Relaxed structures from a DFT study of an ordered monolayer of the carboxylic acid C19H38O2 (R-COOH → RCOO* + H*, R = octadecyl, H* on a surface anion) on bare Cu2O(111)

They can include metastable forms, forms that only their symmetry keeps from distorting, and reference structures, such as a clean host or a free molecule. Many lattices were held, and may come from another functional. Learned potentials proposed many of the starting structures, and made any amorphous part.

A slab (57 C, 32 Cu, 114 H and 22 O atoms), relaxed in rev-vdW-DF2 with the first 24 atoms held:
225
Lattice="0 10.3618 0 -5.9824 0 0 0 0 54" pbc="T T F"
O -2.482 1.739 1
O -5.474 6.92 1
Cu -1.04 2.603 1.627
Cu -4.031 7.784 1.627
Cu -2.604 0.077 1.687
Cu -3.858 2.662 1.716
Cu -5.595 5.258 1.687
Cu -0.867 7.843 1.716
O -5.477 3.472 2.111
O -2.486 8.653 2.111
Cu -2.011 4.684 2.224
Cu -5.002 9.865 2.224
O -0.15 0.395 3.472
O -3.141 5.576 3.472
Cu -5.933 3.676 3.914
Cu -2.941 8.857 3.914
Cu -4.649 1.229 4.211
Cu -1.657 1.218 4.158
Cu -4.649 6.399 4.158
Cu -1.658 6.41 4.211
Cu -3.211 3.872 4.252
Cu -0.219 9.053 4.252
O -3.14 2.11 4.836
O -0.149 7.291 4.836
O -3.268 9.069 5.746
O -0.252 3.801 5.761
Cu -4.756 4.696 6.488
Cu -1.713 4.715 6.48
Cu -0.256 2.108 6.567
Cu -3.226 7.42 6.645
Cu -3.26 2.071 6.685
Cu -0.231 7.335 6.681
Cu -4.721 9.819 6.668
Cu -1.843 9.865 6.673
O -3.236 5.604 7.095
O -0.272 0.358 7.244
O -3.374 2.035 8.519
O -0.308 7.426 8.498
Cu -3.33 0.069 8.798
Cu -0.35 5.62 8.838
Cu -4.492 8.168 8.804
Cu -4.892 3.026 8.899
Cu -1.853 3.011 8.884
Cu -3.323 5.795 8.928
Cu -1.995 8.324 8.911
Cu -0.557 0.266 9.058
O -0.401 3.923 9.528
O -3.786 0.11 10.783
O -3.419 5.89 10.764
O -0.78 0.263 10.887
O -4.511 7.876 10.851
H -0.348 3.948 10.963
O -1.737 8.566 10.963
H -4.22 0.933 11.146
H -4.246 9.649 11.081
C -3.948 6.872 11.394
C -1.348 9.64 11.499
O -4.578 2.491 11.607
O -0.271 3.944 12.028
C -5.303 3.111 12.401
C -3.908 6.775 12.899
H -1.787 6.39 12.974
C -1.487 9.834 12.999
H -1.551 0.554 13.198
H -2.767 4.944 13.162
H -4.856 6.293 13.211
H -3.935 7.798 13.303
H -2.425 9.362 13.335
H -5.341 9.614 13.304
C -2.708 6.008 13.45
H -0.291 8.131 13.559
C -0.296 9.219 13.742
H -3.056 2.61 13.945
C -5.178 3.01 13.902
H -4.057 1.17 14.164
H -0.141 2.574 14.279
H -5.17 4.044 14.292
C -3.977 2.239 14.433
C -2.617 6.163 14.967
H -0.498 5.775 15.087
H -2.56 7.241 15.217
C -0.294 9.492 15.246
H -0.258 0.222 15.425
H -1.505 4.36 15.416
H -3.553 5.8 15.439
H -4.156 9.144 15.476
C -1.426 5.449 15.597
H -1.246 9.141 15.692
H -5.158 7.724 15.796
C -3.878 2.408 15.949
C -5.101 8.818 15.956
H -1.755 2.033 16.112
H -3.824 3.489 16.184
H -2.761 0.613 16.431
H -4.816 2.049 16.42
C -2.693 1.705 16.601
C -1.3 5.719 17.095
H -5.16 5.324 17.235
H -1.221 6.811 17.262
C -5.02 9.105 17.455
H -0.195 3.928 17.615
H -2.234 5.406 17.604
H -2.898 8.726 17.631
H -4.954 10.198 17.619
C -0.111 5.024 17.754
H -5.961 8.783 17.944
H -3.911 7.322 17.985
C -2.607 1.991 18.099
C -3.836 8.417 18.135
H -0.484 1.632 18.286
H -2.552 3.086 18.256
H -3.548 1.666 18.588
H -1.488 0.226 18.66
C -1.422 1.323 18.789
C -5.967 5.344 19.242
H -3.846 4.953 19.401
H -5.885 6.441 19.374
C -3.728 8.721 19.628
H -4.865 3.566 19.803
H -0.921 5.05 19.758
H -1.602 8.351 19.794
H -3.659 9.816 19.776
C -4.781 4.664 19.921
H -4.662 8.409 20.136
H -2.608 6.949 20.173
C -1.328 1.658 20.276
C -2.536 8.046 20.306
H -1.265 2.756 20.401
H -5.185 1.299 20.458
H -2.265 1.35 20.782
H -0.206 10.262 20.858
C -0.139 1 20.972
C -4.663 5.011 21.404
H -4.586 6.109 21.519
H -2.54 4.633 21.575
C -2.423 8.374 21.795
H -5.599 4.72 21.922
H -2.362 9.472 21.925
H -3.553 3.246 21.989
H -0.294 8.023 21.965
C -3.476 4.345 22.096
H -3.355 8.063 22.31
H -1.289 6.617 22.361
C -0.034 1.353 22.453
C -1.227 7.716 22.481
H -3.889 0.999 22.632
H -5.952 2.453 22.565
H -0.968 1.053 22.968
H -4.889 9.963 23.041
C -4.823 0.702 23.149
C -3.362 4.707 23.575
H -3.293 5.808 23.679
H -1.236 4.347 23.751
C -1.119 8.063 23.966
H -4.296 4.415 24.095
H -1.067 9.163 24.082
H -2.24 2.956 24.177
H -4.969 7.738 24.15
C -2.17 4.057 24.274
H -2.049 7.751 24.482
C -4.717 1.063 24.629
H -5.95 6.324 24.551
H -4.652 2.164 24.734
C -5.901 7.424 24.663
H -2.589 0.712 24.817
H -5.652 0.767 25.145
H -3.59 9.678 25.233
C -3.525 0.417 25.333
C -2.06 4.432 25.75
H -1.996 5.534 25.845
H -5.914 4.086 25.935
C -5.807 7.784 26.145
H -2.993 4.14 26.272
H -3.671 7.489 26.346
H -5.771 8.885 26.254
H -0.928 2.691 26.362
C -0.866 3.792 26.456
H -0.753 7.463 26.659
C -3.429 0.792 26.81
H -4.636 6.065 26.75
H -3.371 1.894 26.905
C -4.602 7.166 26.854
H -1.3 0.462 27.033
H -4.367 0.496 27.321
H -2.293 9.419 27.434
C -2.241 0.158 27.533
C -0.764 4.173 27.931
H -0.707 5.275 28.023
H -4.617 3.838 28.129
C -4.523 7.535 28.336
H -1.698 3.876 28.448
H -4.497 8.637 28.439
H -5.609 2.44 28.559
C -5.552 3.543 28.646
H -2.387 7.263 28.56
H -5.454 7.209 28.841
H -3.341 5.828 28.949
C -2.177 0.537 29.011
H -2.131 1.639 29.103
C -3.32 6.929 29.058
H -0.051 0.238 29.285
H -3.124 0.234 29.502
H -1.032 9.177 29.649
C -1 10.278 29.76
C -5.456 3.934 30.121
H -5.41 5.035 30.201
H -3.31 3.617 30.342
C -3.258 7.295 30.541
H -0.405 3.633 30.637
H -3.249 8.396 30.642
H -4.297 2.212 30.796
C -4.252 3.313 30.828
H -1.105 7.033 30.782
H -4.185 6.954 31.039
C -0.967 0.278 31.245
H -2.061 5.599 31.214
H -0.944 1.379 31.349
C -2.045 6.7 31.255
H -4.807 10.347 31.537
H -1.911 10.311 31.72
H -4.197 3.618 31.885
H -5.793 8.924 31.938
C -5.762 10.025 31.985
H -2.01 6.998 32.314
H -5.747 10.317 33.046

A slab (32 Cu and 16 O atoms), relaxed in rev-vdW-DF2 with the first 24 atoms held:
48
Lattice="0 10.3618 0 -5.9824 0 0 0 0 54" pbc="T T F"
O -2.482 1.739 1
O -5.474 6.92 1
Cu -1.04 2.603 1.627
Cu -4.031 7.784 1.627
Cu -2.604 0.077 1.687
Cu -3.858 2.662 1.716
Cu -5.595 5.258 1.687
Cu -0.867 7.843 1.716
O -5.477 3.472 2.111
O -2.486 8.653 2.111
Cu -2.011 4.684 2.224
Cu -5.002 9.865 2.224
O -0.15 0.395 3.472
O -3.141 5.576 3.472
Cu -5.932 3.676 3.914
Cu -2.941 8.857 3.914
Cu -4.649 1.229 4.211
Cu -1.657 1.218 4.158
Cu -4.648 6.399 4.158
Cu -1.658 6.41 4.211
Cu -3.211 3.872 4.252
Cu -0.219 9.053 4.252
O -3.14 2.11 4.836
O -0.149 7.291 4.836
O -0.248 3.78 5.762
O -3.241 8.962 5.762
Cu -4.716 4.634 6.445
Cu -1.746 4.704 6.391
Cu -1.727 9.814 6.447
Cu -4.74 9.886 6.391
Cu -0.23 2.063 6.503
Cu -3.222 7.245 6.503
Cu -3.182 1.854 6.692
Cu -0.186 7.035 6.692
O -0.26 0.336 7.192
O -3.248 5.518 7.19
O -3.201 1.411 8.527
O -0.202 6.595 8.527
Cu -2.983 4.245 8.585
Cu -5.964 9.431 8.592
Cu -4.692 2.398 9.04
Cu -0.305 4.795 9.016
Cu -1.692 7.582 9.04
Cu -3.297 9.974 9.019
Cu -1.675 2.303 9.099
Cu -4.658 7.486 9.101
O -0.208 3.135 9.764
O -3.19 8.316 9.769

A slab (57 C, 32 Cu, 114 H and 22 O atoms), relaxed in rev-vdW-DF2 with the first 24 atoms held:
225
Lattice="0 10.3618 0 -5.9824 0 0 0 0 54" pbc="T T F"
O -2.482 1.739 1
O -5.474 6.92 1
Cu -1.04 2.603 1.627
Cu -4.031 7.784 1.627
Cu -2.604 0.077 1.687
Cu -3.858 2.662 1.716
Cu -5.595 5.258 1.687
Cu -0.867 7.843 1.716
O -5.477 3.472 2.111
O -2.486 8.653 2.111
Cu -2.011 4.684 2.224
Cu -5.002 9.865 2.224
O -0.15 0.395 3.472
O -3.141 5.576 3.472
Cu -5.933 3.676 3.914
Cu -2.941 8.857 3.914
Cu -4.649 1.229 4.211
Cu -1.657 1.218 4.158
Cu -4.649 6.399 4.158
Cu -1.658 6.41 4.211
Cu -3.211 3.872 4.252
Cu -0.219 9.053 4.252
O -3.14 2.11 4.836
O -0.149 7.291 4.836
O -0.248 3.844 5.782
O -3.23 9 5.781
Cu -4.708 9.874 6.53
Cu -1.746 9.861 6.542
Cu -0.236 2.137 6.558
Cu -4.743 4.678 6.565
Cu -1.734 4.688 6.558
Cu -3.229 7.29 6.556
Cu -3.197 2.064 6.674
Cu -0.199 7.251 6.662
O -0.235 0.384 7.218
O -3.239 5.55 7.274
O -3.253 2.039 8.512
O -0.268 7.263 8.493
Cu -1.825 8.198 8.856
Cu -4.803 2.927 8.975
Cu -1.723 2.921 9.038
Cu -0.265 5.501 9.015
Cu -4.709 8.141 8.978
Cu -0.282 0.281 9.074
Cu -3.215 5.789 9.126
Cu -3.22 0.306 9.161
O -0.264 3.81 9.79
O -3.259 8.931 9.829
H -0.188 3.768 10.823
H -3.127 8.512 10.804
O -0.211 0.006 10.911
O -3.116 5.727 10.975
O -2.085 1.137 11.448
O -4.17 2.509 11.726
C -1.09 0.415 11.756
H -3.329 1.954 11.942
C -2.886 6.493 11.981
O -2.86 7.761 11.991
O -5.957 3.665 12.326
C -4.936 3.029 12.658
H -2.522 4.687 13.043
H -5.532 8.628 13.049
H -4.713 10.18 13.087
C -0.897 10.327 13.189
C -2.649 5.754 13.284
H -1.752 9.66 13.412
H -0.543 6.205 13.473
C -5.562 9.624 13.525
H -1.033 0.855 13.828
H -3.573 5.86 13.886
H -2.474 2.685 14.085
C -4.633 2.879 14.128
C -1.453 6.245 14.101
H -3.339 1.147 14.218
H -1.603 7.299 14.391
H -4.684 3.9 14.546
C -3.345 2.195 14.559
H -5.504 2.352 14.56
H -1.14 4.316 15.004
C -5.398 9.505 15.042
H -3.236 9.34 15.069
H -4.074 7.792 15.157
C -1.263 5.364 15.336
H -5.453 0.156 15.49
C -4.111 8.835 15.522
H -0.282 8.956 15.46
H -5.138 5.772 15.625
H -2.193 5.384 15.941
C -3.209 2.248 16.081
H -1.06 2.053 16.174
C -0.086 5.746 16.228
H -1.927 0.517 16.288
H -3.223 3.304 16.411
H -4.1 1.775 16.54
C -1.954 1.571 16.618
H -0.225 6.775 16.609
H -5.754 3.756 17.016
C -3.985 8.861 17.047
H -1.829 8.693 17.149
H -2.68 7.149 17.263
C -5.884 4.785 17.402
H -4.029 9.911 17.397
H -4.869 8.364 17.493
C -2.718 8.204 17.593
H -3.777 5.161 17.713
H -0.834 4.765 18.001
C -1.851 1.633 18.14
H -5.683 1.45 18.246
C -4.709 5.133 18.312
H -0.558 10.272 18.351
H -1.877 2.69 18.468
H -2.745 1.153 18.585
C -0.593 0.964 18.687
H -4.844 6.156 18.712
H -4.391 3.132 19.07
C -2.62 8.263 19.118
H -0.467 8.082 19.242
H -1.331 6.543 19.351
H -2.659 9.318 19.449
C -4.53 4.154 19.471
H -3.514 7.779 19.559
C -1.364 7.6 19.679
H -2.425 4.536 19.79
H -5.464 4.122 20.067
C -0.496 1.019 20.209
H -4.328 0.837 20.323
C -3.359 4.503 20.387
H -5.186 9.658 20.425
H -0.525 2.074 20.541
H -1.391 0.537 20.65
C -5.222 0.35 20.761
H -3.5 5.526 20.786
H -3.035 2.504 21.148
C -1.273 7.656 21.204
H -5.103 7.469 21.327
H -5.97 5.932 21.434
C -3.178 3.527 21.547
H -1.31 8.71 21.538
H -2.169 7.171 21.641
C -0.018 6.988 21.765
H -1.072 3.911 21.865
H -4.111 3.495 22.143
C -5.131 0.405 22.284
H -2.981 0.219 22.407
C -2.007 3.882 22.461
H -3.841 9.043 22.512
H -5.16 1.461 22.615
H -0.046 10.287 22.721
C -3.877 10.098 22.843
H -2.147 4.907 22.854
H -1.686 1.887 23.235
C -5.909 7.042 23.29
H -3.756 6.856 23.412
H -4.623 5.318 23.521
C -1.827 2.913 23.627
H -5.947 8.096 23.624
H -0.822 6.557 23.726
H -5.703 3.292 23.947
C -4.654 6.375 23.85
H -2.761 2.885 24.223
C -3.792 10.158 24.367
C -0.657 3.271 24.541
H -1.642 9.977 24.502
H -2.5 8.438 24.607
H -3.825 0.854 24.694
H -4.691 9.679 24.803
H -0.796 4.299 24.926
C -2.54 9.494 24.936
H -0.342 1.282 25.332
C -4.565 6.433 25.375
H -2.412 6.248 25.504
H -3.277 4.71 25.614
C -0.485 2.311 25.715
H -4.603 7.488 25.706
H -5.461 5.95 25.811
C -3.31 5.768 25.94
H -4.362 2.682 26.052
H -1.423 2.289 26.305
C -2.463 9.559 26.46
C -5.304 2.675 26.636
H -0.313 9.387 26.608
H -1.165 7.845 26.713
H -2.502 0.256 26.783
H -3.363 9.078 26.893
H -5.441 3.708 27.006
C -1.211 8.902 27.038
H -5.011 0.694 27.455
C -3.228 5.832 27.465
H -1.075 5.651 27.601
H -1.938 4.112 27.722
C -5.154 1.728 27.825
H -3.27 6.888 27.791
H -4.125 5.348 27.898
C -1.974 5.173 28.039
H -3.05 2.072 28.203
H -0.121 1.716 28.397
C -1.144 8.972 28.563
H -4.977 8.841 28.734
C -4.006 2.092 28.764
H -5.796 7.282 28.821
H -1.2 10.03 28.882
H -2.041 8.481 28.99
H -4.134 3.135 29.111
C -5.869 8.335 29.152
H -3.764 0.127 29.617
C -1.891 5.25 29.564
H -5.705 5.095 29.728
H -0.573 3.538 29.857
H -1.942 6.308 29.877
C -3.902 1.163 29.973
H -2.783 4.763 30.001
C -0.626 4.605 30.128
H -1.792 1.5 30.414
H -4.864 1.175 30.519
C -5.814 8.395 30.679
C -2.768 1.528 30.929
H -3.642 8.407 30.888
H -4.365 6.785 30.959
H -5.945 9.444 31.005
H -0.692 7.84 31.097
H -0.585 4.674 31.226
H -2.899 2.544 31.336
C -4.512 7.837 31.254
H -2.715 0.829 31.778
H -4.501 7.881 32.354

A slab (57 C, 32 Cu, 114 H and 22 O atoms), relaxed in rev-vdW-DF2 with the first 24 atoms held:
225
Lattice="0 10.3618 0 -5.9824 0 0 0 0 54" pbc="T T F"
O -2.482 1.739 1
O -5.474 6.92 1
Cu -1.04 2.603 1.627
Cu -4.031 7.784 1.627
Cu -2.604 0.077 1.687
Cu -3.858 2.662 1.716
Cu -5.595 5.258 1.687
Cu -0.867 7.843 1.716
O -5.477 3.472 2.111
O -2.486 8.653 2.111
Cu -2.011 4.684 2.224
Cu -5.002 9.865 2.224
O -0.15 0.395 3.472
O -3.141 5.576 3.472
Cu -5.933 3.676 3.914
Cu -2.941 8.857 3.914
Cu -4.649 1.229 4.211
Cu -1.657 1.218 4.158
Cu -4.649 6.399 4.158
Cu -1.658 6.41 4.211
Cu -3.211 3.872 4.252
Cu -0.219 9.053 4.252
O -3.14 2.11 4.836
O -0.149 7.291 4.836
O -0.249 3.914 5.743
O -3.238 8.962 5.767
Cu -4.701 9.887 6.487
Cu -1.767 9.873 6.488
Cu -0.258 2.236 6.591
Cu -4.744 4.629 6.648
Cu -3.224 7.272 6.587
Cu -3.163 2.145 6.684
Cu -1.68 4.717 6.672
Cu -0.168 7.287 6.687
O -0.249 0.428 7.086
O -3.252 5.54 7.316
O -3.158 2.218 8.502
O -0.152 7.302 8.522
Cu -4.985 2.956 8.706
Cu -0.173 5.293 8.695
Cu -3.133 0.421 8.908
Cu -0.154 0.628 8.923
Cu -1.489 3.18 8.856
Cu -1.684 8.249 8.933
Cu -4.619 8.291 8.886
Cu -2.699 5.573 9.103
O -3.15 9.097 9.65
O -4.83 5.366 10.291
O -5.972 0.771 10.757
O -4.881 2.757 10.765
H -4.776 4.517 10.807
O -1.603 3.49 10.893
O -2.058 5.707 10.863
H -4.849 6.155 10.911
H -3.313 9.036 11.108
C -5.411 1.759 11.351
C -1.674 4.625 11.448
O -4.889 7.387 12.082
O -3.435 9.136 12.157
C -4.297 8.294 12.691
H -0.273 5.403 12.79
H -1.566 1.584 12.903
C -5.386 1.673 12.857
C -1.191 4.789 12.872
H -4.532 1.019 13.117
H -0.792 0.038 13.209
H -5.153 2.67 13.261
H -0.914 3.803 13.266
C -0.715 1.117 13.432
H -2.515 6.417 13.368
H -4.213 4.779 13.723
C -2.148 5.489 13.835
H -3.051 3.549 14.244
C -4.485 8.533 14.176
C -3.31 4.621 14.342
H -0.624 8.14 14.254
H -4.523 9.622 14.346
H -1.553 5.797 14.71
H -5.595 6.751 14.657
H -3.551 8.199 14.67
C -5.691 7.841 14.798
C -0.84 1.372 14.932
H -2.988 1.13 14.99
H -0.831 2.463 15.122
H -2.087 10.036 15.424
H -5.932 0.975 15.46
C -2.102 0.773 15.551
C -3.603 4.931 15.812
H -5.714 4.443 15.914
H -3.767 6.019 15.931
H -4.638 3.091 16.296
C -5.831 8.167 16.287
C -4.773 4.18 16.438
H -2.688 4.708 16.396
H -1.975 7.785 16.434
H -5.909 9.263 16.418
H -4.902 7.87 16.816
H -0.963 6.398 16.85
C -2.262 1.121 17.031
C -1.044 7.496 16.961
H -2.323 2.221 17.143
H -4.398 0.79 17.167
H -1.346 0.815 17.576
H -3.421 9.738 17.578
C -3.477 0.475 17.696
C -4.907 4.491 17.929
H -1.047 4.104 18.112
H -4.989 5.587 18.067
H -3.969 4.197 18.441
C -1.176 7.841 18.444
H -0.025 2.713 18.49
C -0.105 3.809 18.617
H -3.305 7.483 18.605
H -1.25 8.94 18.561
H -2.307 6.079 18.995
H -0.247 7.545 18.972
C -2.373 7.176 19.122
C -3.603 0.821 19.18
H -3.672 1.919 19.297
H -5.733 0.465 19.351
H -2.672 0.521 19.702
H -4.733 9.424 19.742
C -4.799 0.161 19.865
C -0.201 4.148 20.104
H -0.263 5.247 20.227
H -2.326 3.795 20.302
H -5.244 3.844 20.608
C -2.487 7.512 20.609
H -1.323 2.393 20.689
H -2.547 8.611 20.734
C -1.387 3.491 20.807
H -4.618 7.175 20.791
H -1.555 7.202 21.125
H -3.629 5.76 21.17
C -3.684 6.858 21.298
C -4.908 0.499 21.352
H -1.053 0.137 21.534
H -4.976 1.597 21.476
H -3.973 0.196 21.864
H -0.048 9.098 21.92
C -0.116 10.197 22.044
C -1.479 3.839 22.293
H -1.54 4.938 22.411
H -3.606 3.493 22.492
H -0.541 3.534 22.798
C -3.78 7.193 22.787
H -2.608 2.087 22.874
H -3.834 8.291 22.914
C -2.667 3.186 22.996
H -5.91 6.859 22.984
H -2.844 6.878 23.292
H -4.92 5.443 23.356
C -0.221 0.172 23.531
C -4.973 6.542 23.485
H -0.288 1.27 23.656
H -2.347 10.176 23.72
H -5.266 10.231 24.04
H -1.344 8.772 24.099
C -1.409 9.87 24.225
C -2.759 3.528 24.483
H -2.817 4.627 24.605
H -4.887 3.185 24.676
H -1.822 3.218 24.987
C -5.06 6.875 24.974
H -3.891 1.776 25.055
H -5.112 7.974 25.103
C -3.95 2.874 25.182
H -1.206 6.544 25.18
H -0.217 5.126 25.543
H -4.122 6.559 25.474
C -0.267 6.224 25.675
C -1.505 10.205 25.713
H -1.568 0.941 25.84
H -3.633 9.858 25.928
H -0.565 9.899 26.215
H -2.632 8.447 26.291
C -2.69 9.545 26.42
C -4.047 3.208 26.67
H -4.112 4.305 26.801
H -0.19 2.854 26.854
H -5.172 1.442 27.205
H -3.11 2.899 27.175
C -0.347 6.552 27.166
H -0.397 7.65 27.301
C -5.236 2.537 27.356
H -2.475 6.224 27.381
H -1.487 4.801 27.725
H -5.39 6.232 27.661
C -1.535 5.897 27.869
C -2.758 9.883 27.909
H -2.806 0.621 28.031
H -4.883 9.563 28.168
H -1.812 9.569 28.393
H -3.893 8.143 28.522
C -3.934 9.243 28.643
C -5.344 2.833 28.852
H -1.486 2.488 29.013
H -5.415 3.926 29.012
H -0.499 1.055 29.297
H -4.411 2.514 29.358
C -1.604 6.21 29.363
C -0.557 2.139 29.504
H -1.651 7.307 29.508
H -3.732 5.888 29.59
H -0.663 5.883 29.847
H -2.748 4.456 29.908
C -2.789 5.551 30.066
C -3.974 9.59 30.133
H -4.002 0.328 30.248
H -0.135 9.313 30.431
H -3.03 9.259 30.606
H -5.147 7.865 30.774
C -5.163 8.964 30.86
C -0.657 2.368 31.011
H -0.736 3.441 31.247
H -1.538 1.862 31.438
H -5.747 1.98 31.531
C -2.85 5.841 31.566
H -2.903 6.934 31.725
H -4.989 5.495 31.818
H -5.167 9.217 31.932
H -1.906 5.511 32.038
H -3.982 4.064 32.127
C -4.032 5.158 32.252
H -4.061 5.374 33.331

A slab (32 Cu and 16 O atoms), relaxed in rev-vdW-DF2 with the first 24 atoms held:
48
Lattice="0 10.3618 0 -5.9824 0 0 0 0 54" pbc="T T F"
O -2.482 1.739 1
O -5.474 6.92 1
Cu -1.04 2.603 1.627
Cu -4.031 7.784 1.627
Cu -2.604 0.077 1.687
Cu -3.858 2.662 1.716
Cu -5.595 5.258 1.687
Cu -0.867 7.843 1.716
O -5.477 3.472 2.111
O -2.486 8.653 2.111
Cu -2.011 4.684 2.224
Cu -5.002 9.865 2.224
O -0.15 0.395 3.472
O -3.141 5.576 3.472
Cu -5.933 3.676 3.914
Cu -2.941 8.857 3.914
Cu -4.649 1.229 4.211
Cu -1.657 1.218 4.158
Cu -4.649 6.399 4.158
Cu -1.658 6.41 4.211
Cu -3.211 3.872 4.252
Cu -0.219 9.053 4.252
O -3.14 2.11 4.836
O -0.149 7.291 4.836
O -0.345 3.857 5.745
O -3.143 9.024 5.775
Cu -0.21 2.098 6.368
Cu -3.243 7.266 6.405
Cu -4.859 4.733 6.489
Cu -1.843 4.709 6.461
Cu -4.599 9.92 6.512
Cu -1.628 9.876 6.461
Cu -3.351 2.237 6.692
Cu -0.091 7.41 6.697
O -0.137 0.39 7.165
O -3.345 5.551 7.18
O -3.647 2.426 8.543
O -5.962 7.572 8.564
Cu -0.887 1.275 8.678
Cu -2.778 6.414 8.786
Cu -3.27 0.662 9.015
Cu -5.256 3.231 9.038
Cu -4.361 8.406 9.031
Cu -2.114 3.335 9.107
Cu -0.36 5.82 9.067
Cu -1.523 8.497 9.067
O -2.976 9.375 9.721
O -0.651 4.174 9.784

A slab (19 C, 16 Cu, 38 H and 10 O atoms), relaxed in rev-vdW-DF2 with the first 12 atoms held:
83
Lattice="2.9912 -5.1809 0 2.9912 5.1809 0 0 0 54" pbc="T T F"
O 3.5 1.739 1
Cu 1.951 -2.578 1.627
Cu 3.378 0.077 1.687
Cu 2.124 2.662 1.716
O 3.496 -1.709 2.111
Cu 0.98 -0.497 2.224
O 2.842 -4.786 3.472
Cu 3.041 -1.505 3.914
Cu 1.334 1.229 4.211
Cu 4.325 1.218 4.158
Cu 2.772 3.872 4.252
O 2.842 2.11 4.836
O 2.764 -1.361 5.782
Cu 1.288 -0.493 6.547
Cu 4.261 -0.503 6.53
Cu 2.779 -3.069 6.562
Cu 2.819 2.097 6.673
O 5.763 0.369 7.258
O 2.789 2.098 8.515
Cu 4.201 -2.21 8.917
Cu 2.754 0.293 8.914
Cu 1.324 -2.201 9.082
Cu 5.547 0.225 9.108
O 2.802 -1.348 9.783
H 3.29 -1.05 10.929
O 5.563 0.221 10.974
O 3.745 -0.764 11.953
C 4.871 -0.128 11.977
H 2.26 -2.798 12.775
H 0.505 0.215 13.308
C 5.388 0.288 13.329
C 1.992 -3.437 13.635
H 3.884 1.802 13.754
H 4.997 -0.39 14.104
H 2.501 -0.825 14.366
H 3.785 -2.961 14.733
C 2.689 -2.909 14.888
C 2.301 -1.474 15.239
H 1.209 -1.421 15.421
H 2.471 -3.574 15.748
H 2.886 1.16 15.943
H 4.137 -1.004 16.286
C 3.044 -0.936 16.462
C 2.679 0.506 16.814
H 1.587 0.576 16.989
H 2.842 -1.59 17.334
H 3.266 3.136 17.523
H 4.516 0.968 17.863
C 3.423 1.039 18.037
C 3.06 2.481 18.392
H 1.968 2.551 18.568
H 3.216 0.384 18.906
H 0.656 -0.072 19.099
H 1.907 -2.24 19.438
C 3.806 3.013 19.615
C 0.454 -0.726 19.97
H 5.345 -0.655 20.151
H 3.6 2.358 20.484
H 4.036 -3.276 20.68
H 2.297 -0.265 21.008
C 1.206 -0.194 21.189
C 0.845 1.247 21.55
H 2.746 -3.864 21.735
H 1.004 -0.851 22.059
H 4.431 -1.305 22.275
H 2.693 1.703 22.582
C 1.603 1.773 22.768
C 4.235 -1.969 23.14
H 3.145 -1.9 23.33
H 1.405 1.111 23.634
H 4.804 0.653 23.881
H 3.095 3.671 24.162
C 4.998 -1.45 24.359
C 4.632 -0.018 24.746
H 3.546 0.039 24.959
H 1.82 3.06 25.22
H 2.23 -2.551 25.48
H 0.513 0.444 25.741
C 5.411 0.507 25.953
C 2.049 -3.238 26.324
H 3.972 2.021 26.587
H 5.233 -0.159 26.817
H 2.634 -2.874 27.183

A slab (16 Cu and 8 O atoms), relaxed in rev-vdW-DF2 with the first 12 atoms held:
24
Lattice="2.9912 -5.1809 0 2.9912 5.1809 0 0 0 54" pbc="T T F"
O 3.5 1.739 1
Cu 1.951 -2.578 1.627
Cu 3.378 0.077 1.687
Cu 2.124 2.662 1.716
O 3.496 -1.709 2.111
Cu 0.98 -0.497 2.224
O 2.842 -4.786 3.472
Cu 3.041 -1.505 3.914
Cu 1.334 1.229 4.211
Cu 4.325 1.218 4.158
Cu 2.772 3.872 4.252
O 2.842 2.11 4.836
O 2.749 -1.398 5.763
Cu 1.25 -0.496 6.412
Cu 4.266 -0.519 6.417
Cu 2.765 -3.114 6.498
Cu 2.8 1.849 6.694
O 5.744 0.342 7.19
O 2.772 1.381 8.525
Cu 2.802 4.19 8.553
Cu 2.759 -0.418 9.018
Cu 4.26 -2.857 9.075
Cu 4.284 2.31 9.083
O 2.774 -2.077 9.769

A slab (19 C, 16 Cu, 38 H and 10 O atoms), relaxed in rev-vdW-DF2 with the first 12 atoms held:
83
Lattice="2.9912 -5.1809 0 2.9912 5.1809 0 0 0 54" pbc="T T F"
O 3.5 1.739 1
Cu 1.951 -2.578 1.627
Cu 3.378 0.077 1.687
Cu 2.124 2.662 1.716
O 3.496 -1.709 2.111
Cu 0.98 -0.497 2.224
O 2.842 -4.786 3.472
Cu 3.041 -1.505 3.914
Cu 1.334 1.229 4.211
Cu 4.325 1.218 4.158
Cu 2.772 3.872 4.252
O 2.842 2.11 4.836
O 2.767 -1.35 5.781
Cu 2.776 -3.068 6.542
Cu 1.285 -0.494 6.546
Cu 4.258 -0.504 6.549
Cu 2.799 2.064 6.672
O 5.761 0.371 7.252
O 2.763 2.065 8.513
Cu 1.318 -2.183 8.908
Cu 4.21 -2.185 8.914
Cu 2.765 -4.568 9.104
Cu 2.762 0.309 9.092
O 2.763 -1.404 9.785
H 2.741 -1.946 10.881
O 2.748 -4.591 10.963
O 2.706 -2.521 11.937
C 2.697 -3.808 11.964
H 3.67 -0.196 12.708
H 0.175 -0.21 13.297
C 5.55 0.71 13.31
C 4.08 0.337 13.583
H 3.484 1.262 13.709
H 2.939 -3.8 14.097
H 2.05 -1.413 14.274
H 4.533 -1.478 14.65
C 3.95 -0.552 14.819
C 2.507 -0.925 15.155
H 1.92 -0.003 15.34
H 4.416 -0.051 15.691
H 3.5 2.429 15.827
H 3.004 -2.759 16.195
C 2.398 -1.847 16.37
C 3.954 2.929 16.704
H 3.347 3.84 16.878
H 2.855 -1.352 17.25
H 1.96 1.105 17.384
H 4.458 1.1 17.748
C 3.851 2.011 17.921
C 2.417 1.606 18.26
H 1.81 2.517 18.435
H 4.308 2.512 18.798
H 0.425 -0.218 18.942
H 2.924 -0.222 19.303
C 2.317 0.688 19.477
C 0.883 0.281 19.818
H 3.267 -3.99 19.996
H 2.774 1.189 20.353
H 4.874 -1.545 20.509
H 1.394 -1.548 20.856
C 0.788 -0.638 21.035
C 5.338 -1.045 21.383
H 4.732 -0.135 21.565
H 1.249 -0.138 21.909
H 3.351 -2.873 22.092
H 2.865 2.305 22.415
C 2.26 3.215 22.599
C 3.823 -2.372 22.961
H 3.218 -1.463 23.146
H 2.73 3.714 23.469
H 4.825 0.999 23.69
H 1.354 0.977 23.987
C 3.747 -3.292 24.18
C 2.321 -3.693 24.557
H 1.725 -2.782 24.763
H 4.227 -2.794 25.044
H 3.316 -0.353 25.283
H 2.852 4.829 25.562
C 5.241 0.554 25.767
C 3.811 0.153 26.129
H 3.204 1.039 26.381
H 2.73 -4.134 26.633
H 3.784 -0.53 26.992
